Relaxed structures from a DFT study of a Ga dangling bond (backed by three N) near the interface of Si3N4 on the polar faces of GaN

They can include metastable forms and reference structures, such as a clean host or a free molecule. Learned potentials proposed many of the starting structures, and made any amorphous part.

A periodic cell (Ga150H41N292Si100, net moment 1 μB), relaxed in HSE06:
583
Lattice="11.0371 11.4701 0 -11.9201 11.4701 0 -0.2932 -0.2245 23.9293" pbc="T T T"
H -4.232 10.299 0.023
H 7.245 10.299 0.023
N -1.758 12.702 0.445
N 9.721 12.702 0.444
N 0.03 6.63 0.538
N -0.411 18.1 0.538
N -2.294 4.406 0.683
N -2.736 15.876 0.683
N 0.763 3.567 0.833
N 2.167 8.858 0.838
N -0.94 9.636 0.791
N -7.174 11.088 0.775
N 4.305 11.088 0.776
N -4.925 13.436 0.817
N 6.553 13.435 0.817
N -8.08 14.185 0.837
N 3.399 14.184 0.837
N 0.322 15.037 0.833
N -5.788 16.451 0.762
N 5.691 16.451 0.761
N 1.725 20.328 0.837
N -1.381 21.106 0.79
N 3.057 5.777 0.884
N -3.172 7.358 0.929
N -6.212 8.079 0.9
N 5.266 8.078 0.9
N -10.234 11.903 0.86
N 1.245 11.903 0.861
N 2.615 17.247 0.884
N -3.614 18.828 0.929
N -4.06 10.402 1.011
N 7.418 10.402 1.011
Ga -2.247 10.972 1.32
Ga 9.231 10.972 1.319
Ga -3.18 13.97 1.253
Ga 8.299 13.97 1.253
Ga 0.404 1.682 1.36
Ga -0.526 4.875 1.414
Ga 4.754 6.261 1.418
Ga 1.781 7.03 1.368
Ga -1.343 7.84 1.353
Ga 0.841 10.183 1.396
Ga -5.39 11.74 1.45
Ga -0.037 13.152 1.361
Ga -6.228 14.644 1.409
Ga 5.251 14.644 1.409
Ga -0.968 16.345 1.414
Ga 4.313 17.732 1.417
Ga 1.339 18.5 1.367
Ga -1.785 19.31 1.351
Ga 0.399 21.653 1.395
Ga 2.583 4.083 1.466
Ga -3.632 5.562 1.457
Ga -7.561 9.338 1.494
Ga 3.917 9.338 1.495
Ga 6.089 11.74 1.45
Ga -8.543 12.372 1.453
Ga 2.935 12.372 1.453
Ga 2.142 15.553 1.466
Ga -4.074 17.032 1.457
Ga -4.478 8.615 1.563
Ga 7 8.614 1.564
N 0.354 1.743 3.338
N -0.512 4.833 3.336
N -1.373 7.846 3.315
N -2.259 10.938 3.3
N 9.219 10.938 3.299
N -0.087 13.213 3.339
N -3.122 13.975 3.271
N 8.356 13.976 3.271
N -0.953 16.303 3.336
N -1.815 19.315 3.313
N 2.569 4 3.408
N -3.603 5.549 3.378
N 4.816 6.316 3.388
N 1.69 7.089 3.354
N -7.569 9.364 3.413
N 3.909 9.364 3.414
N 0.814 10.122 3.368
N -5.387 11.665 3.403
N 6.091 11.665 3.403
N -8.444 12.418 3.405
N 3.035 12.417 3.405
N -6.267 14.731 3.37
N 5.212 14.731 3.37
N 2.128 15.47 3.408
N -4.045 17.019 3.379
N 4.375 17.787 3.387
N 1.249 18.559 3.353
N 0.372 21.592 3.366
N -4.476 8.612 3.466
N 7.003 8.612 3.467
Ga 0.802 3.51 3.998
Ga -2.267 4.268 3.981
Ga 3.024 5.805 3.981
Ga -0.052 6.6 4.018
Ga -3.127 7.334 4.019
Ga 2.122 8.861 4.024
Ga -0.949 9.646 3.979
Ga -4.023 10.427 4.009
Ga 7.456 10.427 4.009
Ga -10.238 11.922 3.985
Ga 1.241 11.922 3.985
Ga -1.829 12.707 3.993
Ga 9.649 12.707 3.992
Ga -4.908 13.466 3.957
Ga 6.571 13.466 3.956
Ga -8.019 14.203 4.029
Ga 3.46 14.203 4.029
Ga 0.36 14.98 3.998
Ga -2.709 15.738 3.982
Ga -5.818 16.499 4.022
Ga 5.661 16.499 4.021
Ga 2.582 17.276 3.979
Ga -0.494 18.07 4.017
Ga -3.569 18.803 4.019
Ga 1.68 20.331 4.022
Ga -1.391 21.116 3.977
Ga -6.249 8.083 4.059
Ga 5.229 8.082 4.06
Ga -7.135 11.157 4.057
Ga 4.344 11.157 4.058
N -2.264 4.274 5.933
N 3.021 5.803 5.948
N -0.951 9.645 5.939
N -4.913 13.456 5.93
N 6.565 13.455 5.929
N -2.706 15.743 5.934
N 2.58 17.273 5.946
N -1.394 21.115 5.936
N -1.387 1.221 5.955
N 0.808 3.51 5.953
N -0.067 6.581 5.964
N -3.136 7.342 5.96
N -6.252 8.093 5.993
N 5.226 8.093 5.994
N -9.349 8.872 5.969
N 2.13 8.873 5.972
N -4.025 10.412 5.961
N 7.454 10.412 5.961
N -7.136 11.157 6
N 4.343 11.157 6.001
N -10.233 11.926 5.959
N 1.246 11.926 5.96
N -1.828 12.692 5.957
N -8.019 14.211 5.979
N 3.46 14.211 5.979
N 0.367 14.979 5.954
N -5.805 16.5 5.964
N 5.674 16.501 5.963
N -0.509 18.05 5.963
N -3.578 18.811 5.96
Ga 0.378 1.73 6.62
Ga -2.717 2.491 6.584
Ga 2.576 4.021 6.6
Ga -0.5 4.787 6.592
Ga -3.595 5.551 6.565
Ga 4.783 6.297 6.601
Ga 1.712 7.082 6.595
Ga -1.376 7.875 6.603
Ga -4.475 8.623 6.579
Ga 7.003 8.622 6.579
Ga -7.585 9.368 6.612
Ga 3.894 9.369 6.614
Ga -10.671 10.148 6.616
Ga 0.808 10.149 6.619
Ga -2.264 10.909 6.612
Ga 9.215 10.909 6.611
Ga -5.361 11.678 6.599
Ga 6.118 11.677 6.599
Ga -8.475 12.433 6.621
Ga 3.004 12.433 6.621
Ga -0.062 13.2 6.622
Ga -3.158 13.961 6.585
Ga -6.248 14.711 6.593
Ga 5.232 14.712 6.591
Ga 2.135 15.492 6.598
Ga -0.942 16.257 6.591
Ga -4.037 17.02 6.566
Ga 4.342 17.767 6.599
Ga 1.27 18.552 6.593
Ga -1.818 19.345 6.602
N -2.722 2.496 8.537
N -0.488 4.789 8.544
N -3.6 5.564 8.502
N -6.691 6.286 8.546
N 4.787 6.285 8.549
N 1.716 7.085 8.537
N -4.483 8.626 8.523
N 6.995 8.624 8.523
N -3.163 13.965 8.539
N -6.255 14.703 8.545
N 5.225 14.705 8.543
N -0.93 16.258 8.543
N -4.043 17.032 8.504
N 1.274 18.554 8.535
N 0.386 1.728 8.591
N 2.577 4.015 8.559
N -1.371 7.902 8.552
N -7.588 9.352 8.55
N 3.892 9.354 8.553
N -10.665 10.142 8.585
N 0.815 10.145 8.591
N -2.266 10.907 8.573
N 9.213 10.907 8.571
N -5.373 11.664 8.56
N 6.106 11.663 8.561
N -8.475 12.432 8.576
N 3.004 12.434 8.577
N -0.053 13.196 8.595
N 2.135 15.487 8.557
N -1.814 19.371 8.552
Ga -2.274 4.299 9.129
Ga -0.055 6.598 9.14
Ga -3.146 7.352 9.122
Ga -6.246 8.079 9.142
Ga 5.233 8.078 9.142
Ga -2.716 15.768 9.129
Ga -0.497 18.068 9.139
Ga -3.588 18.821 9.123
Ga -1.394 1.226 9.192
Ga 0.832 3.512 9.24
Ga -5.351 5.015 9.157
Ga 3.013 5.796 9.202
Ga -9.347 8.856 9.219
Ga 2.133 8.856 9.221
Ga -4.039 10.396 9.192
Ga 7.442 10.395 9.189
Ga -7.16 11.137 9.175
Ga 4.319 11.138 9.177
Ga -1.834 12.696 9.193
Ga -4.928 13.447 9.189
Ga 6.551 13.447 9.188
Ga -8.025 14.214 9.22
Ga 3.455 14.218 9.214
Ga 0.392 14.982 9.239
Ga -5.794 16.483 9.161
Ga 2.571 17.268 9.199
Ga -0.933 9.676 9.283
Ga -10.218 11.908 9.272
Ga 1.265 11.91 9.28
Ga -1.376 21.146 9.283
N -3.136 7.374 11.037
N -3.578 18.841 11.037
N -1.419 1.241 11.132
N -2.28 4.337 11.053
N -5.337 4.979 11.109
N 3.004 5.799 11.148
N -0.061 6.632 11.06
N -6.232 8.038 11.079
N 5.246 8.04 11.079
N -7.192 11.077 11.111
N 4.281 11.087 11.114
N -1.856 12.71 11.134
N -2.721 15.806 11.054
N -5.779 16.447 11.113
N 2.564 17.269 11.145
N -0.502 18.1 11.059
N 0.828 3.526 11.236
N -9.335 8.827 11.177
N 2.145 8.829 11.179
N -4.052 10.393 11.164
N 7.428 10.39 11.16
N -10.22 11.887 11.245
N -4.927 13.43 11.157
N 6.551 13.428 11.156
N -8.025 14.223 11.182
N 3.455 14.223 11.17
N 0.388 14.996 11.236
N -0.925 9.738 11.317
N 1.276 11.893 11.26
N -1.37 21.205 11.316
Ga -2.706 2.561 11.697
Ga -0.518 4.864 11.652
Ga -3.607 5.619 11.716
Ga -6.68 6.244 11.707
Ga 4.797 6.245 11.708
Ga -1.389 7.893 11.733
Ga -4.482 8.583 11.705
Ga 6.998 8.581 11.705
Ga -7.55 9.273 11.746
Ga 3.931 9.276 11.747
Ga -5.449 11.63 11.72
Ga 6.035 11.624 11.718
Ga -3.145 14.03 11.698
Ga -0.959 16.333 11.652
Ga -4.049 17.087 11.717
Ga -1.831 19.361 11.732
Ga 0.352 1.707 11.843
Ga 1.674 7.048 11.818
Ga -0.087 13.179 11.844
Ga -6.255 14.679 11.779
Ga 5.225 14.683 11.774
Ga 1.232 18.518 11.816
Ga 2.603 4.047 11.927
Ga -2.35 10.997 11.859
Ga 9.128 10.998 11.86
Ga -8.443 12.414 11.889
Ga 3.049 12.428 11.859
Ga 2.165 15.52 11.922
Ga -10.552 10.101 12.002
Ga 0.929 10.101 12.005
H 0.204 1.518 13.387
H 3.301 12.579 13.443
H -0.228 12.988 13.388
N -2.532 2.948 13.549
N -0.681 5.195 13.587
N -3.393 5.769 13.632
N -6.461 6.089 13.604
N 5.018 6.092 13.605
N -1.486 7.811 13.63
N -4.498 8.272 13.596
N 6.983 8.269 13.596
N -5.815 11.509 13.56
N 5.668 11.479 13.553
N -2.968 14.415 13.55
N -1.121 16.662 13.586
N -3.834 17.235 13.633
N -1.927 19.277 13.63
N 1.396 7.128 13.741
N -7.423 8.669 13.742
N 4.057 8.671 13.742
N 0.956 18.594 13.739
N 2.951 4.279 13.803
N 2.512 15.742 13.8
N -2.891 11.466 13.94
N 8.586 11.467 13.938
N -6.335 14.605 13.886
N 5.137 14.594 13.873
H -0.015 4.532 14.009
N -9.916 9.806 13.96
N 1.567 9.81 13.96
H -0.454 16 14.008
Si -2.322 4.569 14.078
H -7.22 9.603 14.125
H 4.263 9.605 14.125
H 6.107 14.847 14.089
H -5.366 14.872 14.094
Si -2.76 16.036 14.078
Si -3.081 7.409 14.15
Si -5.985 7.599 14.194
Si 5.495 7.601 14.195
Si -3.521 18.876 14.151
Si -0.222 6.832 14.265
Si -0.662 18.299 14.264
Si -7.368 16.116 14.366
Si 4.114 16.108 14.361
H 0.458 2.654 14.462
Si 2.382 8.333 14.482
H -2.154 10.967 14.488
H 9.325 10.973 14.486
H 0.02 14.123 14.465
Si 1.938 19.801 14.481
Si -4.514 11.179 14.624
Si 6.963 11.179 14.623
Si -6.268 12.829 14.617
Si 5.17 12.804 14.586
Si -3.061 13.182 14.715
Si 8.402 13.184 14.713
N 0.558 3.396 15.157
N 0.121 14.867 15.157
Si 2.178 3.911 15.273
Si -10.577 10.594 15.254
Si 0.902 10.592 15.256
N -4.634 12.844 15.306
N 6.824 12.842 15.288
Si 1.741 15.379 15.272
N -10.388 12.27 15.507
N 1.09 12.269 15.511
N -2.269 4.321 15.744
N -0.799 10.645 15.679
N -2.706 15.788 15.744
N -1.241 22.117 15.677
N -8.549 14.213 15.846
N 2.93 14.209 15.849
N -1.37 1.835 15.906
N -5.787 7.645 15.905
N 5.694 7.644 15.905
N -3.013 7.852 15.857
N -4.891 10.172 15.926
N 6.592 10.171 15.927
N -7.249 11.949 15.904
N 4.223 11.934 15.905
N -1.802 13.304 15.909
N -3.452 19.32 15.857
N -0.393 6.782 16.014
N -0.832 18.25 16.013
N -7.22 16.303 16.095
N 4.262 16.298 16.091
Si -0.86 3.458 16.171
N -8.674 8.038 16.171
N 2.807 8.037 16.171
Si -1.295 14.928 16.172
Si -0.091 0.803 16.28
Si -0.527 12.271 16.285
Si 2.588 12.647 16.281
Si -8.891 12.651 16.277
H -2.43 5.107 16.357
N 1.947 5.253 16.405
Si -4.443 8.584 16.437
Si 7.038 8.584 16.437
H -2.869 16.574 16.358
N 1.51 16.722 16.404
Si -1.675 7.578 16.898
Si -7.102 7.927 16.899
Si 4.379 7.926 16.9
N -10.189 10.024 16.894
N 1.291 10.02 16.895
Si -6.205 10.865 16.919
Si 5.276 10.863 16.918
Si -2.114 19.047 16.897
Si -7.388 14.812 16.987
Si 4.094 14.807 16.986
H -5.498 13.531 17.079
H 5.972 13.516 17.067
Si 3.44 5.394 17.208
Si 0.49 5.748 17.155
Si 3.005 16.861 17.205
Si 0.053 17.219 17.154
Si -0.36 10.193 17.299
Si -0.803 21.666 17.296
N -7.234 9.578 17.518
N 4.247 9.575 17.522
N -0.41 4.211 17.613
Si -8.967 9.161 17.596
Si 2.514 9.159 17.598
N -0.847 15.682 17.614
N -6.233 13.828 17.724
N 5.246 13.82 17.72
H -4.667 6.048 17.844
H -5.107 17.518 17.844
N -1.176 8.91 17.936
N -9.327 12.826 17.923
N 2.153 12.824 17.926
N -1.616 20.381 17.934
N -0.14 0.312 18.001
N -0.579 11.779 18.005
N -2.077 6.428 18.091
N 4.062 6.698 18.104
N -2.517 17.898 18.09
N 3.623 18.167 18.101
N 3.496 4.002 18.205
N -4.396 8.768 18.151
N 7.085 8.765 18.152
N -5.077 11.589 18.174
N 6.404 11.587 18.174
N 3.06 15.471 18.205
H -9.875 12.085 18.331
H 1.61 12.082 18.338
N 0.603 6.745 18.587
N 0.164 18.216 18.586
H -3.178 13.612 18.686
H 8.301 13.611 18.68
Si -3.547 5.989 18.799
Si -3.987 17.459 18.798
Si -4.11 10.361 18.876
Si 7.37 10.358 18.876
Si -9.242 14.195 18.94
Si 2.238 14.196 18.941
N -1.824 2.207 19.119
Si -1.414 3.888 19.05
N -2.263 13.677 19.118
Si -1.853 15.359 19.05
Si -6.021 12.747 19.154
Si 5.461 12.744 19.153
N -3.12 4.425 19.341
N -9.366 8.844 19.331
N 2.113 8.843 19.332
N -3.56 15.894 19.341
Si -1.109 0.682 19.418
Si -0.909 6.511 19.376
Si -1.55 12.152 19.419
Si -1.349 17.981 19.375
N -2.499 10.672 19.495
N 8.98 10.671 19.494
Si -1.369 9.295 19.636
Si -1.81 20.765 19.634
Si -4.974 8.123 19.716
Si 6.505 8.122 19.716
Si 4.278 6.275 19.823
Si 3.837 17.745 19.822
Si 1.604 7.263 19.935
Si 1.164 18.733 19.935
N 1.309 3.028 19.97
N -6.939 11.398 19.953
N 4.54 11.398 19.953
N 0.867 14.498 19.969
N -0.544 4.975 20.076
N -8.092 13.755 20.114
N 3.383 13.756 20.118
N -0.984 16.446 20.076
N -3.979 6.858 20.247
N -6.491 16.37 20.177
N 4.988 16.371 20.178
N -4.419 18.327 20.248
N 2.566 5.859 20.27
N -1.582 7.772 20.317
N -6.581 7.923 20.267
N 4.899 7.923 20.269
N -4.836 9.751 20.315
N 6.644 9.75 20.315
N 2.125 17.33 20.269
N -2.022 19.242 20.316
Si -4.366 4.043 20.438
N -5.517 13.947 20.366
N 5.96 13.947 20.363
Si -4.807 15.514 20.438
N -9.777 11.788 20.502
N 1.702 11.787 20.504
Si 1.13 4.656 20.612
N -0.023 9.888 20.583
Si -9.757 10.061 20.572
Si 1.722 10.06 20.573
Si 0.689 16.126 20.612
N -0.464 21.358 20.582
Si -6.693 9.737 20.799
Si 4.786 9.737 20.799
Si -8.144 12.196 20.8
Si 3.336 12.196 20.8
Si -7.02 14.83 20.757
Si 4.459 14.83 20.757
N -0.484 0.933 21.137
Si 1.135 1.598 21.053
H -0.381 10.7 21.099
N -0.925 12.403 21.138
Si 0.694 13.069 21.053
H -0.822 22.17 21.098
Si -2.786 7.37 21.468
N 0.696 7.359 21.547
H 0.151 8.218 21.497
Si -3.226 18.84 21.468
N 0.255 18.829 21.546
H -0.29 19.689 21.496
N -8.335 9.886 21.666
N 3.144 9.885 21.666
Si -4.213 10.089 21.913
Si 7.266 10.088 21.914
N -4.113 4.299 22.175
N -3.546 11.745 22.152
N 7.933 11.745 22.152
N -4.555 15.77 22.175
N 0.775 4.827 22.321
N -3.278 8.738 22.321
N 8.202 8.738 22.321
N 0.334 16.297 22.321
N -1.933 6.023 22.36
N -5.945 10.145 22.398
N 5.534 10.144 22.398
N -7.401 15.098 22.413
N 4.078 15.098 22.414
N -2.373 17.493 22.359
Si -1.668 1.254 22.505
N 1.678 2.299 22.538
N -1.355 3.029 22.524
H -4.349 12.288 22.485
H 7.13 12.288 22.484
N -7.845 12.405 22.474
N 3.635 12.404 22.475
Si -2.109 12.724 22.506
N 1.237 13.769 22.538
N -1.796 14.499 22.525
H -5.988 6.113 22.564
H 5.489 6.113 22.564
Si -0.167 6.231 22.642
Si -0.608 17.701 22.642
Si -2.507 4.393 22.838
Si -2.949 15.863 22.838
Si -6.133 16.187 22.94
Si 5.346 16.187 22.94
Si 0.381 3.349 23.041
Si -7.423 10.825 22.954
Si 4.057 10.824 22.955
Si -8.491 13.872 23.045
Si 2.988 13.872 23.045
Si -0.06 14.82 23.041
H 1.928 8.635 23.748
H -1.302 9.396 23.702
H 1.487 20.105 23.747
H -1.744 20.865 23.701
H -3.515 7.292 23.85
H -6.465 7.907 23.812
H 5.013 7.907 23.812
H -3.958 18.762 23.849
